Relaxed point defects in Zn3Ge3Ga10P16 (P-43n)

Each is one defect in a periodic cell, named by the atoms that it adds and removes. Nearby atoms may have rearranged, and its site needn't be the most stable one. Unless it was free, the lattice is the bulk crystal's, which may come from another functional.

One interstitial P atom (Ga20Ge6P33Zn6, charge -2, atomic moments summing to 0.5 μB), loosely relaxed in r2SCAN:
65
Lattice="10.8789 0 0 0 10.8789 0 0 0 10.8789" pbc="T T T"
Ga 8.157 0.008 0.009
Ga 0.043 2.604 0.039
Ge 2.72 5.419 0.008
Ga 0.029 8.182 0.04
Ga 2.742 10.816 0.019
Zn 5.379 8.274 0.119
P 4.099 4.083 1.345
P 1.417 1.293 1.389
P 6.754 1.341 1.374
P 9.505 3.898 1.356
P 1.358 6.748 1.369
P 9.53 9.533 1.395
P 6.771 6.93 1.469
P 4.031 9.531 1.474
Ga 2.737 2.704 2.73
Ga 5.487 5.412 2.727
Zn 10.819 5.38 2.679
Ge 5.445 10.86 2.736
Ga 8.199 2.614 2.781
Ga 2.728 8.065 2.77
Ga 8.191 8.189 2.786
Ga 0.033 10.853 2.766
P 4.094 1.32 4.074
P 1.317 4.042 4.094
P 6.818 4.017 4.104
P 4.092 6.713 4.13
P 9.532 6.768 4.108
P 1.372 9.439 4.11
P 6.767 9.513 4.092
P 9.55 1.299 4.158
Ga 5.417 8.157 5.445
Zn 8.162 10.81 5.444
Zn 2.722 10.854 5.448
Ga 5.468 2.599 5.459
Ge 10.851 2.709 5.495
Ga 2.771 5.305 5.519
Ga 8.148 5.407 5.482
Ge 0.037 8.085 5.458
P 9.623 9.538 6.732
P 6.846 1.24 6.809
P 1.351 1.339 6.8
P 1.378 6.737 6.816
P 6.874 6.917 6.78
P 4.081 9.507 6.831
P 4.18 3.909 6.908
P 9.493 4.056 6.863
Ga 8.269 8.28 8.103
Ga 2.726 2.624 8.189
Zn 10.864 5.411 8.225
Ga 2.688 8.153 8.162
Ga 0.02 10.861 8.17
Ge 5.449 10.855 8.171
Ga 8.021 2.816 8.294
P 5.8 3.8 8.545
Ga 5.922 6.028 8.693
P 9.535 1.311 9.494
P 9.567 6.921 9.508
P 1.366 9.509 9.54
P 6.801 9.507 9.52
P 4.097 1.275 9.569
P 1.379 4.028 9.559
P 3.994 6.911 9.629
Ge 7.634 6.041 10.406
P 7.918 3.84 10.694
Zn 5.515 2.846 10.782

One interstitial Ga atom (Ga21Ge6P32Zn6, charge +3), loosely relaxed in r2SCAN:
65
Lattice="10.8789 0 0 0 10.8789 0 0 0 10.8789" pbc="T T T"
Ga 2.747 0.005 0.002
Ge 2.73 5.435 0.013
Ga 0.043 8.146 0.006
Zn 5.442 8.167 0.008
Ga 8.181 10.712 0.032
Zn 5.365 2.709 0.061
P 9.451 4.048 1.278
P 1.395 1.334 1.385
P 4.083 4.114 1.385
P 1.365 6.752 1.354
P 6.798 6.838 1.39
P 4.063 9.492 1.37
P 9.578 9.479 1.396
P 6.815 1.26 1.469
Ga 2.736 2.713 2.723
Ga 5.443 5.465 2.742
Ga 2.702 8.127 2.742
Ga 8.171 8.176 2.75
Ga 0.034 10.857 2.748
Zn 0.054 5.471 2.806
Ge 5.32 10.792 2.81
Ga 8.135 2.683 2.91
P 9.581 1.341 4.123
P 4.07 1.355 4.103
P 1.365 4.042 4.086
P 6.776 4.103 4.122
P 4.076 6.795 4.099
P 9.516 6.8 4.099
P 1.363 9.486 4.108
P 6.78 9.519 4.088
Ge 0.037 2.71 5.447
Ga 2.707 5.433 5.438
Ge 0.006 8.146 5.439
Zn 8.164 10.873 5.432
Ga 5.44 2.704 5.458
Ga 8.174 5.438 5.46
Ga 5.436 8.145 5.461
Zn 2.723 10.844 5.464
P 6.793 1.322 6.797
P 1.371 1.365 6.808
P 4.057 4.051 6.788
P 9.595 4.094 6.762
P 1.366 6.816 6.783
P 6.802 6.773 6.818
P 4.111 9.524 6.825
P 9.51 9.484 6.766
Ga 8.204 2.734 7.998
Ga 5.326 5.485 8.104
Ga 8.162 8.147 8.149
Ga 0.074 10.764 8.069
Ga 2.75 2.7 8.178
Zn 0.037 5.451 8.155
Ga 2.734 8.157 8.154
Ge 5.451 10.872 8.167
P 4.128 1.34 9.519
P 9.556 1.358 9.504
P 1.42 4.108 9.504
P 6.877 4.159 9.49
P 9.566 6.831 9.495
P 1.39 9.513 9.533
P 6.79 9.504 9.493
P 4.067 6.795 9.556
Ga 0.164 2.715 10.86
Ga 8.063 2.651 10.864
Ge 8.166 5.625 10.867

One interstitial Ga atom (Ga21Ge6P32Zn6, charge +1), loosely relaxed in r2SCAN:
65
Lattice="10.8789 0 0 0 10.8789 0 0 0 10.8789" pbc="T T T"
P 1.379 1.308 1.34
P 4.108 4.073 1.333
P 9.475 4.054 1.307
P 1.407 6.818 1.318
P 6.822 6.787 1.342
P 9.526 9.507 1.338
P 6.797 1.334 1.366
P 4.113 9.517 1.366
Ga 1.253 4.103 1.456
Ga 8.158 2.686 2.732
Ga 5.472 5.427 2.704
Ga 2.752 8.162 2.73
Ga 8.146 8.183 2.692
Ga 0.002 10.846 2.717
Ge 5.465 10.855 2.711
Ga 2.85 2.592 2.798
Zn 10.74 5.587 2.844
P 4.159 1.27 4.135
P 9.55 1.351 4.081
P 1.385 4.038 4.123
P 6.815 4.062 4.074
P 4.104 6.781 4.063
P 1.354 9.487 4.081
P 6.803 9.523 4.056
P 9.449 6.88 4.16
Ge 10.871 2.702 5.45
Ga 5.453 8.155 5.419
Zn 2.717 10.839 5.449
Zn 8.173 10.869 5.428
Ga 5.473 2.7 5.453
Ga 8.148 5.412 5.462
Ga 2.748 5.451 5.451
Ge 0.008 8.174 5.455
P 1.355 1.35 6.771
P 6.802 1.323 6.798
P 4.103 4.07 6.786
P 9.533 4.058 6.789
P 1.361 6.811 6.777
P 6.808 6.793 6.784
P 4.114 9.523 6.787
P 9.537 9.503 6.783
Ga 2.746 2.693 8.122
Ga 8.138 2.71 8.13
Zn 0.013 5.434 8.137
Ga 5.468 5.431 8.13
Ga 8.17 8.144 8.142
Ga 2.736 8.179 8.122
Ga 0.018 10.85 8.125
Ge 5.446 10.868 8.153
P 9.452 1.28 9.441
P 4.103 1.337 9.492
P 1.399 4.071 9.486
P 6.814 4.085 9.508
P 9.519 6.771 9.505
P 4.142 6.851 9.451
P 1.367 9.504 9.494
P 6.795 9.507 9.486
Ga 10.806 2.592 10.739
Ge 2.826 5.503 10.773
Ga 10.876 8.152 10.847
Ga 2.755 10.843 10.846
Zn 5.461 2.697 10.856
Ge 8.144 5.449 10.85
Zn 5.467 8.168 10.871
Ga 8.131 10.846 10.868

One interstitial Ga atom (Ga21Ge6P32Zn6, charge +2, atomic moments summing to 0.6 μB), relaxed in r2SCAN:
65
Lattice="10.8789 0 0 0 10.8789 0 0 0 10.8789" pbc="T T T"
Zn 5.355 2.716 0.03
Ga 8.092 2.676 0.008
Ge 2.726 5.436 0.009
Ga 0.036 8.15 0.012
Zn 5.433 8.163 0.012
Ga 8.167 10.733 0.019
Ga 2.749 10.863 0.013
P 9.512 4.094 1.333
P 1.398 1.33 1.387
P 6.792 1.28 1.437
P 4.074 4.106 1.377
P 1.376 6.767 1.354
P 6.799 6.831 1.386
P 4.074 9.49 1.39
P 9.56 9.485 1.391
Ga 2.74 2.707 2.731
Ga 5.443 5.455 2.736
Ga 2.708 8.129 2.742
Ga 0.027 10.857 2.747
Zn 0.06 5.474 2.781
Ga 8.172 8.168 2.753
Ge 5.368 10.792 2.804
Ga 8.156 2.697 2.874
P 4.079 1.343 4.095
P 9.569 1.339 4.124
P 1.364 4.047 4.087
P 6.782 4.093 4.115
P 4.076 6.787 4.099
P 9.529 6.796 4.099
P 1.362 9.487 4.109
P 6.784 9.501 4.104
Ge 0.027 2.714 5.443
Ga 2.706 5.429 5.445
Ge 0.001 8.149 5.442
Zn 8.164 10.861 5.44
Ga 5.431 2.702 5.45
Ga 8.173 5.438 5.455
Ga 5.434 8.143 5.459
Zn 2.726 10.853 5.456
P 6.786 1.321 6.792
P 1.377 1.375 6.788
P 4.072 4.066 6.794
P 9.575 4.083 6.771
P 1.36 6.815 6.788
P 6.807 6.788 6.806
P 4.1 9.518 6.823
P 9.527 9.495 6.778
Ga 8.192 2.711 8.027
Ga 5.366 5.495 8.106
Ga 8.163 8.157 8.146
Ga 0.078 10.802 8.087
Ga 2.745 2.706 8.165
Zn 0.025 5.447 8.157
Ga 2.73 8.153 8.164
Ge 5.441 10.872 8.163
P 4.103 1.333 9.514
P 9.568 1.321 9.496
P 1.41 4.1 9.507
P 6.844 4.15 9.483
P 9.556 6.831 9.5
P 1.386 9.51 9.535
P 6.778 9.498 9.493
P 4.068 6.791 9.553
Ga 0.147 2.712 10.876
Ge 8.168 5.599 10.873

One interstitial Ge atom (Ga20Ge7P32Zn6, charge +2), loosely relaxed in r2SCAN:
65
Lattice="10.8789 0 0 0 10.8789 0 0 0 10.8789" pbc="T T T"
P 1.379 1.306 1.34
P 9.483 4.045 1.303
P 4.117 4.079 1.319
P 1.415 6.801 1.306
P 6.828 6.782 1.339
P 9.524 9.507 1.339
P 6.802 1.333 1.363
P 4.108 9.506 1.363
Ge 1.189 4.155 1.522
Ga 8.155 2.674 2.75
Ga 5.477 5.431 2.705
Ga 2.759 8.155 2.747
Ga 8.135 8.191 2.689
Ga -0.001 10.842 2.721
Ge 5.465 10.85 2.705
Ga 2.873 2.574 2.775
Zn 10.687 5.644 2.908
P 4.162 1.268 4.124
P 9.544 1.338 4.08
P 1.396 4.025 4.113
P 6.814 4.063 4.072
P 4.119 6.785 4.064
P 1.358 9.487 4.079
P 6.801 9.528 4.054
P 9.415 6.919 4.201
Ga 5.475 2.699 5.448
Ge 10.853 2.686 5.445
Ga 2.76 5.473 5.446
Ga 5.457 8.164 5.424
Zn 2.721 10.838 5.445
Zn 8.169 10.862 5.433
Ga 8.131 5.411 5.472
Ge 0.013 8.19 5.467
P 6.807 1.327 6.795
P 1.36 1.35 6.764
P 4.097 4.067 6.777
P 9.533 4.058 6.78
P 1.36 6.809 6.773
P 6.798 6.796 6.791
P 4.113 9.522 6.792
P 9.537 9.509 6.791
Ga 2.754 2.683 8.117
Ga 8.145 2.708 8.128
Zn 0.007 5.436 8.126
Ga 5.47 5.418 8.13
Ga 2.736 8.174 8.123
Ga 8.162 8.15 8.138
Ga 0.026 10.845 8.127
Ge 5.455 10.866 8.145
P 9.463 1.278 9.438
P 4.109 1.331 9.484
P 1.401 4.076 9.475
P 6.825 4.079 9.515
P 4.146 6.837 9.451
P 9.52 6.776 9.489
P 1.373 9.495 9.505
P 6.795 9.508 9.486
Ga 10.819 2.577 10.723
Zn 5.467 2.684 10.847
Ge 2.838 5.495 10.754
Ge 8.154 5.468 10.835
Ga 10.855 8.149 10.842
Ga 2.765 10.841 10.84
Zn 5.469 8.162 10.871
Ga 8.133 10.845 10.865

One interstitial Ge atom (Ga20Ge7P32Zn6, charge +1, atomic moments summing to 0.5 μB), loosely relaxed in r2SCAN:
65
Lattice="10.8789 0 0 0 10.8789 0 0 0 10.8789" pbc="T T T"
P 1.382 1.334 1.34
P 4.122 4.074 1.334
P 9.475 4.084 1.305
P 1.407 6.776 1.309
P 6.82 6.8 1.329
P 9.531 9.505 1.336
P 6.807 1.334 1.365
P 4.099 9.511 1.363
Ge 1.17 4.125 1.559
Ga 8.177 2.683 2.732
Ga 5.484 5.439 2.692
Ga 2.754 8.138 2.733
Ga 8.139 8.186 2.684
Ga 0.01 10.85 2.709
Ge 5.47 10.846 2.706
Ga 2.883 2.6 2.797
Zn 10.693 5.596 2.918
P 4.166 1.264 4.127
P 9.556 1.344 4.081
P 6.821 4.062 4.058
P 4.115 6.779 4.067
P 1.361 9.484 4.066
P 6.81 9.528 4.058
P 1.418 4.036 4.164
P 9.427 6.909 4.189
Ga 5.48 2.703 5.438
Ga 5.46 8.159 5.419
Zn 2.719 10.836 5.439
Zn 8.18 10.866 5.429
Ge 10.872 2.687 5.459
Ga 8.136 5.409 5.464
Ga 2.774 5.463 5.473
Ge 0.018 8.187 5.464
P 1.364 1.339 6.775
P 6.805 1.325 6.791
P 4.106 4.062 6.779
P 9.535 4.058 6.783
P 1.369 6.82 6.784
P 6.803 6.792 6.785
P 4.116 9.524 6.785
P 9.535 9.509 6.79
Ga 2.752 2.691 8.116
Ga 8.133 2.716 8.126
Zn 0.011 5.444 8.123
Ga 5.457 5.424 8.115
Ga 8.167 8.143 8.139
Ga 2.744 8.182 8.13
Ga 0.021 10.845 8.132
Ge 5.452 10.867 8.148
P 9.462 1.293 9.441
P 4.144 6.841 9.445
P 4.104 1.334 9.487
P 1.395 4.076 9.463
P 6.773 4.076 9.479
P 9.506 6.764 9.495
P 1.365 9.495 9.513
P 6.797 9.507 9.486
Ga 10.811 2.619 10.719
Ge 8.108 5.437 10.813
Ge 2.834 5.47 10.762
Ga 10.857 8.129 10.843
Ga 2.756 10.848 10.844
Zn 5.463 2.687 10.853
Zn 5.457 8.169 10.864
Ga 8.138 10.848 10.863

Zn in place of one P atom (Ga20Ge6P31Zn7, charge +1), loosely relaxed in r2SCAN:
64
Lattice="10.8789 0 0 0 10.8789 0 0 0 10.8789" pbc="T T T"
Ge 8.168 5.447 -0.001
Ge 2.638 5.533 0.027
Zn 4.076 4.089 1.231
P 1.372 1.358 1.322
P 9.505 4.09 1.349
P 6.79 6.784 1.318
P 1.286 6.869 1.324
P 9.502 9.527 1.335
P 6.845 1.29 1.424
P 4.092 9.524 1.367
Ga 8.201 2.702 2.733
Zn 10.877 5.457 2.695
Ga 2.694 8.157 2.688
Ga 8.165 8.157 2.723
Ge 5.448 10.838 2.732
Ga 0.002 10.861 2.727
Ga 2.694 2.532 2.842
Ga 5.622 5.44 2.828
P 1.367 4.063 4.05
P 4.066 6.75 4.014
P 4.145 1.303 4.127
P 9.559 1.356 4.097
P 6.863 4.021 4.14
P 9.529 6.802 4.085
P 1.363 9.51 4.089
P 6.793 9.497 4.074
Ge 0.004 2.724 5.441
Ga 2.714 5.428 5.426
Ga 5.421 8.138 5.419
Ge 10.866 8.174 5.426
Zn 8.157 10.874 5.438
Ga 5.448 2.714 5.502
Ga 8.184 5.466 5.477
Zn 2.685 10.874 5.473
P 1.347 6.825 6.746
P 6.807 1.337 6.828
P 1.355 1.395 6.799
P 4.07 4.088 6.809
P 9.525 4.063 6.795
P 6.772 6.791 6.803
P 4.095 9.539 6.795
P 9.523 9.509 6.78
Ga 10.854 0.028 8.138
Zn 10.865 5.473 8.116
Ga 2.687 8.194 8.122
Ga 8.134 8.167 8.138
Ge 5.441 0.003 8.165
Ga 8.146 2.727 8.18
Ga 2.695 2.767 8.185
Ga 5.389 5.471 8.19
P 4.081 1.375 9.52
P 9.514 1.376 9.529
P 1.327 4.144 9.506
P 4.004 6.844 9.498
P 9.492 6.797 9.499
P 1.339 9.546 9.489
P 6.781 9.525 9.506
P 6.778 4.117 9.557
Zn 5.401 8.16 10.845
Ga 10.843 8.194 10.847
Zn 5.604 2.564 10.876
Ga 0.003 2.762 10.858
Ga 2.735 10.862 10.858
Ga 8.155 10.87 10.859

Zn in place of one P atom (Ga20Ge6P31Zn7, charge +3), loosely relaxed in r2SCAN:
64
Lattice="10.8789 0 0 0 10.8789 0 0 0 10.8789" pbc="T T T"
Ga 10.847 2.747 0.003
Ge 8.16 5.44 0.007
Ga 2.728 10.856 0
P 1.354 1.353 1.33
P 1.363 6.79 1.329
P 6.811 6.805 1.331
P 9.51 9.52 1.346
P 6.808 1.336 1.427
Zn 4.055 4.118 1.351
P 9.499 4.099 1.355
P 4.097 9.526 1.368
Ga 8.196 2.72 2.734
Zn 10.874 5.444 2.699
Ga 2.726 8.157 2.693
Ga 8.177 8.182 2.749
Ge 5.435 10.854 2.726
Ga 10.859 10.855 2.746
Ga 2.564 2.52 2.918
Ga 5.64 5.574 2.902
P 4.133 1.328 4.111
P 9.536 1.358 4.1
P 6.848 4.04 4.124
P 1.328 4.082 4.103
P 4.059 6.786 4.076
P 9.547 6.804 4.082
P 1.362 9.489 4.073
P 6.794 9.53 4.073
Ga 5.448 8.174 5.436
Ge 10.87 8.173 5.435
Zn 2.677 10.865 5.445
Zn 8.161 10.874 5.449
Ga 5.45 2.721 5.487
Ge 10.859 2.71 5.456
Ga 2.709 5.431 5.457
Ga 8.196 5.478 5.472
P 6.798 1.337 6.817
P 1.345 1.366 6.783
P 4.078 4.083 6.797
P 9.519 4.052 6.813
P 1.348 6.819 6.777
P 6.795 6.805 6.794
P 4.099 9.544 6.796
P 9.528 9.503 6.786
Ga 10.853 0.012 8.146
Ga 2.715 2.727 8.122
Ga 5.418 5.461 8.135
Zn 10.848 5.485 8.125
Ga 2.673 8.212 8.123
Ga 8.149 8.171 8.149
Ga 8.147 2.701 8.174
Ge 5.448 10.876 8.156
P 4.049 1.341 9.491
P 9.515 1.366 9.531
P 1.342 4.07 9.486
P 6.789 4.134 9.527
P 4.075 6.835 9.487
P 9.493 6.782 9.52
P 1.344 9.533 9.513
P 6.783 9.525 9.506
Zn 5.68 2.471 10.667
Ge 2.593 5.568 10.702
Ga 10.851 8.169 10.849
Zn 5.428 8.18 10.872
Ga 8.153 10.872 10.861

Zn in place of one P atom (Ga20Ge6P31Zn7, charge -1, atomic moments summing to 1.1 μB), loosely relaxed in r2SCAN:
64
Lattice="10.8789 0 0 0 10.8789 0 0 0 10.8789" pbc="T T T"
Ga 2.714 0.011 0.001
Ge 8.156 5.453 0.003
Ga 8.149 10.876 0.007
Zn 4.076 4.085 1.291
P 9.504 4.094 1.349
P 1.341 6.819 1.289
P 9.512 9.521 1.349
P 6.824 1.323 1.408
P 1.361 1.362 1.369
P 6.806 6.785 1.355
P 4.092 9.538 1.374
Ga 2.793 2.668 2.746
Ga 8.18 2.723 2.746
Zn 0.037 5.442 2.695
Ga 5.49 5.371 2.741
Ga 2.711 8.129 2.686
Ga 8.172 8.147 2.716
Ga -0.001 10.87 2.723
Ge 5.446 10.866 2.743
P 4.108 1.303 4.118
P 9.547 1.362 4.102
P 1.367 4.034 4.067
P 6.842 4.063 4.132
P 4.083 6.775 4.052
P 9.545 6.79 4.081
P 1.358 9.494 4.075
P 6.8 9.506 4.07
Zn 8.149 0.006 5.448
Ge 0.003 2.733 5.448
Ga 2.71 5.424 5.415
Ga 5.42 8.146 5.423
Ge 10.872 8.165 5.425
Ga 5.444 2.705 5.464
Ga 8.179 5.449 5.466
Zn 2.698 10.862 5.453
P 6.789 1.346 6.839
P 1.353 1.377 6.794
P 4.074 4.08 6.807
P 9.517 4.06 6.794
P 1.341 6.815 6.756
P 6.788 6.799 6.803
P 4.092 9.526 6.789
P 9.524 9.507 6.784
Ga 10.853 0.027 8.149
Zn 10.847 5.46 8.122
Ga 2.698 8.187 8.121
Ge 5.408 0.003 8.165
Ga 8.144 2.74 8.179
Ga 2.694 2.751 8.184
Ga 5.405 5.468 8.185
Ga 8.131 8.177 8.157
P 4.087 1.37 9.524
P 9.505 1.378 9.537
P 1.317 4.135 9.487
P 6.791 4.107 9.545
P 4.018 6.845 9.485
P 9.491 6.804 9.512
P 1.347 9.545 9.494
P 6.769 9.54 9.517
Zn 5.541 2.625 10.872
Ga 0.02 2.751 10.874
Ge 2.717 5.452 10.854
Zn 5.415 8.147 10.873
Ga 10.864 8.181 10.865

Zn in place of one P atom (Ga20Ge6P31Zn7, charge -3), loosely relaxed in r2SCAN:
64
Lattice="10.8789 0 0 0 10.8789 0 0 0 10.8789" pbc="T T T"
Ga 2.735 0.142 0.078
Zn 5.885 2.895 0.2
Zn 3.856 3.755 1.034
P 9.497 4.093 1.341
P 6.783 6.736 1.316
P 1.352 6.794 1.275
P 9.485 9.458 1.323
P 1.213 1.299 1.431
P 4.092 9.544 1.365
P 6.911 1.276 1.465
Ga 5.403 5.043 2.367
Ga 2.688 2.667 2.702
Zn 0.034 5.427 2.691
Ga 2.74 8.078 2.676
Ga 8.12 8.104 2.677
Ga 10.792 10.789 2.74
Ga 8.23 2.692 2.806
Ge 5.43 10.866 2.761
P 4.135 6.594 3.873
P 4.061 1.307 4.105
P 1.34 4.005 4.077
P 6.782 4.031 4.06
P 9.511 6.769 4.059
P 1.341 9.443 4.051
P 6.79 9.478 4.061
P 9.557 1.324 4.177
Ga 5.361 8.036 5.305
Ga 2.73 5.404 5.361
Ga 8.128 5.4 5.408
Ge 10.854 8.136 5.409
Zn 2.718 10.789 5.438
Ge 0.044 2.706 5.489
Ga 5.429 2.682 5.458
Zn 8.087 10.873 5.5
P 9.48 4.022 6.749
P 1.338 6.783 6.722
P 4.124 9.421 6.687
P 1.438 1.364 6.841
P 4.065 4.077 6.813
P 6.789 6.794 6.755
P 9.54 9.504 6.789
P 6.706 1.319 6.879
Ga 8.133 2.687 8.126
Zn 10.769 5.474 8.051
Ga 2.73 8.178 8.053
Ga 8.085 8.212 8.148
Ga 0.021 0.016 8.156
Ga 5.417 5.476 8.158
Ge 5.14 0.108 8.278
Ga 2.714 2.81 8.304
P 9.495 1.346 9.513
P 1.201 4.18 9.452
P 6.914 4.17 9.472
P 4.007 6.829 9.468
P 9.533 6.882 9.476
P 1.449 9.588 9.496
P 6.713 9.581 9.481
P 4.064 1.847 10.003
Ge 2.682 5.419 10.802
Ge 8.22 5.519 10.842
Ga 0.06 8.211 10.846
Zn 5.427 8.15 10.845
Ga 10.866 2.727 10.871
Ga 8.133 10.828 10.853

Zn in place of one P atom (Ga20Ge6P31Zn7, charge +2, atomic moments summing to 0.6 μB), loosely relaxed in r2SCAN:
64
Lattice="10.8789 0 0 0 10.8789 0 0 0 10.8789" pbc="T T T"
Ge 8.165 5.445 0.005
P 1.37 1.37 1.334
P 1.345 6.807 1.316
P 6.794 6.783 1.334
P 9.51 9.522 1.343
P 6.811 1.327 1.431
P 9.5 4.093 1.35
Zn 4.035 4.15 1.351
P 4.093 9.525 1.365
Ga 8.198 2.717 2.738
Zn 0 5.449 2.693
Ga 2.713 8.145 2.686
Ga 8.169 8.167 2.736
Ge 5.435 10.846 2.732
Ga 10.876 10.862 2.736
Ga 2.643 2.543 2.893
Ga 5.619 5.498 2.886
P 4.138 1.311 4.127
P 9.549 1.359 4.096
P 6.858 4.031 4.142
P 1.344 4.078 4.084
P 4.061 6.774 4.06
P 9.54 6.801 4.081
P 1.363 9.492 4.073
P 6.794 9.517 4.07
Ge 10.871 2.719 5.448
Ga 5.436 8.163 5.431
Ge 10.865 8.176 5.428
Zn 8.16 10.877 5.441
Ga 5.453 2.711 5.498
Ga 2.707 5.434 5.451
Ga 8.193 5.47 5.476
Zn 2.68 10.862 5.452
P 6.806 1.335 6.831
P 1.347 1.373 6.78
P 4.078 4.085 6.801
P 9.524 4.059 6.803
P 1.339 6.827 6.765
P 6.788 6.803 6.794
P 4.094 9.543 6.797
P 9.523 9.509 6.784
Ga 10.854 0.019 8.143
Ga 2.697 2.745 8.136
Zn 10.851 5.482 8.124
Ga 2.683 8.2 8.123
Ga 8.14 8.173 8.147
Ga 8.152 2.715 8.176
Ga 5.41 5.47 8.154
Ge 5.438 10.877 8.158
P 4.049 1.353 9.496
P 9.512 1.368 9.532
P 1.326 4.1 9.478
P 6.785 4.133 9.539
P 4.051 6.846 9.479
P 9.49 6.794 9.514
P 1.342 9.537 9.5
P 6.779 9.531 9.51
Zn 5.66 2.492 10.713
Ge 2.64 5.525 10.763
Ga 10.865 2.754 10.868
Zn 5.419 8.166 10.864
Ga 10.858 8.173 10.853
Ga 2.723 10.859 10.873
Ga 8.151 10.874 10.869

Zn in place of one P atom (Ga20Ge6P31Zn7, charge -2, atomic moments summing to 0.6 μB), relaxed in r2SCAN:
64
Lattice="10.8789 0 0 0 10.8789 0 0 0 10.8789" pbc="T T T"
Ga 2.73 0.041 0.012
Ga 0.023 2.748 0.005
Ge 8.142 5.451 0.002
Ga 8.152 10.866 0.016
Zn 4.108 4.028 1.22
P 9.499 4.096 1.35
P 1.357 6.809 1.286
P 6.824 1.325 1.378
P 1.383 1.392 1.39
P 6.781 6.764 1.365
P 4.091 9.539 1.375
P 9.525 9.511 1.352
Ga 0.002 0.008 2.718
Ge 5.446 0.004 2.731
Ga 8.168 2.712 2.737
Ga 5.418 5.306 2.733
Zn 0.046 5.44 2.692
Ga 2.712 8.125 2.691
Ga 8.161 8.137 2.706
Ga 2.839 2.773 2.759
P 4.107 1.315 4.114
P 9.547 1.37 4.111
P 1.367 4.041 4.076
P 6.833 4.05 4.13
P 4.084 6.768 4.052
P 9.54 6.786 4.076
P 1.35 9.495 4.07
P 6.795 9.509 4.062
Zn 8.143 0.007 5.448
Ga 2.7 5.436 5.42
Ga 5.409 8.144 5.411
Ge 10.864 8.165 5.423
Zn 2.703 10.859 5.443
Ga 5.45 2.694 5.475
Ge 0.004 2.757 5.453
Ga 8.174 5.435 5.461
P 1.352 1.375 6.79
P 9.506 4.048 6.798
P 4.071 4.083 6.805
P 1.324 6.815 6.768
P 6.788 6.803 6.792
P 4.091 9.51 6.77
P 9.523 9.508 6.791
P 6.788 1.339 6.856
Zn 10.825 5.455 8.131
Ga 2.703 8.185 8.116
Ge 5.381 0.001 8.172
Ga 10.861 0.026 8.157
Ga 2.699 2.747 8.19
Ga 8.146 2.739 8.187
Ga 5.411 5.465 8.183
Ga 8.126 8.175 8.164
P 4.114 1.396 9.541
P 9.507 1.371 9.544
P 1.312 4.134 9.484
P 6.809 4.098 9.523
P 4.015 6.837 9.483
P 9.491 6.815 9.528
P 6.766 9.542 9.519
P 1.364 9.553 9.503
Zn 5.538 2.677 10.868
Ge 2.738 5.422 10.862
Zn 5.415 8.139 10.873
Ga 0.007 8.181 10.878

Zn in place of one Ga atom (Ga19Ge6P32Zn7, charge -1), relaxed in r2SCAN:
64
Lattice="10.8789 0 0 0 10.8789 0 0 0 10.8789" pbc="T T T"
Ga 2.698 0.015 0.015
Ga 8.145 0.009 0.003
Ga 0.015 2.704 0.011
Zn 5.429 2.738 0.009
Ge 2.731 5.438 0.005
Ge 8.156 5.442 0.001
Ga 0.004 8.152 0
Zn 5.432 8.162 0.004
P 4.056 4.09 1.343
P 9.51 4.088 1.34
P 1.374 6.789 1.348
P 6.815 6.793 1.35
P 6.78 1.348 1.379
P 1.36 1.363 1.368
P 4.092 9.538 1.374
P 9.515 9.516 1.352
Ga 0.004 0.009 2.704
Zn 2.719 2.72 2.711
Ga 8.156 2.724 2.72
Zn 0.011 5.425 2.731
Ga 5.424 5.43 2.687
Ga 2.724 8.159 2.722
Ga 8.166 8.159 2.719
Ge 5.426 0.011 2.751
P 4.079 1.357 4.058
P 9.536 1.377 4.087
P 1.355 4.049 4.08
P 6.792 4.081 4.074
P 4.078 6.789 4.077
P 9.537 6.807 4.084
P 1.347 9.508 4.086
P 6.796 9.521 4.064
Zn 2.737 0.006 5.431
Zn 8.162 0.004 5.434
Ge 0.005 2.742 5.433
Ga 5.426 2.691 5.421
Ga 2.691 5.418 5.424
Ga 8.167 5.432 5.434
Ga 5.433 8.165 5.431
Ge 10.877 8.164 5.439
P 6.791 1.346 6.811
P 1.351 1.372 6.78
P 4.086 4.078 6.79
P 9.524 4.063 6.792
P 1.353 6.814 6.78
P 6.801 6.797 6.79
P 4.094 9.528 6.815
P 9.526 9.504 6.789
Ga -0.001 0.003 8.149
Ge 5.435 0.006 8.166
Ga 2.724 2.723 8.153
Ga 8.158 2.717 8.161
Zn 0.006 5.436 8.154
Ga 5.438 5.443 8.162
Ga 2.714 8.163 8.156
Ga 8.154 8.154 8.157
P 4.085 1.349 9.512
P 9.518 1.359 9.516
P 1.377 4.087 9.53
P 6.815 4.091 9.524
P 4.063 6.794 9.522
P 9.511 6.782 9.524
P 1.36 9.518 9.513
P 6.788 9.529 9.506
